Relaxed surfaces of CsLaO2 (P63/mmc)

Miller indices refer to the conventional cell with roughly a = 3.8 Å, c = 13.6 Å. A slab's termination, or an adsorbate's site, needn't be the most stable one. Unless it was free, the lattice is the bulk crystal's, which may come from another functional.

A (0001) slab (4 Cs, 4 La and 8 O atoms), relaxed in r2SCAN+rVV10:
16
Lattice="3.7537 0 0 0 6.5016 0 0 0 30.0331" pbc="T T F"
Cs 1.877 5.646 8.489
O 0 4.469 10.338
O 1.877 0.944 10.556
La 1.877 3.203 11.46
La 0 6.478 11.748
O 0 2.234 12.702
O 1.877 5.285 12.838
Cs 0 4.25 14.938
Cs 1.877 0.999 15.095
O 0 2.034 17.195
O 1.877 5.485 17.331
La 1.877 3.227 18.285
La 0 6.454 18.573
O 0 4.195 19.477
O 1.877 1.218 19.695
Cs 0 2.395 21.544

A (0001) slab (8 Cs, 8 La and 16 O atoms), relaxed in r2SCAN+rVV10 with the first 18 atoms held:
32
Lattice="3.7537 0 0 0 6.5016 0 0 0 43.6862" pbc="T T F"
Cs 1.877 1.084 15.017
Cs 0 4.334 15.017
O 0 2.167 17.254
O 1.877 5.418 17.254
La 0 0 18.43
La 1.877 3.251 18.43
O 1.877 1.084 19.606
O 0 4.334 19.606
Cs 0 2.167 21.843
Cs 1.877 5.418 21.843
O 1.877 1.084 24.08
O 0 4.334 24.08
La 0 0 25.256
La 1.877 3.251 25.256
O 0 2.167 26.433
O 1.877 5.418 26.433
Cs 1.877 1.084 28.67
Cs 0 4.334 28.67
Cs 1.877 5.669 8.497
O 0 4.492 10.35
O 1.877 0.993 10.553
La 1.877 3.244 11.487
La 0 0.012 11.738
O 0 2.258 12.731
O 1.877 5.345 12.83
O 0 2.094 30.856
O 1.877 5.508 30.955
La 1.877 3.263 31.948
La 0 6.494 32.2
O 0 4.244 33.133
O 1.877 1.241 33.336
Cs 0 2.418 35.189
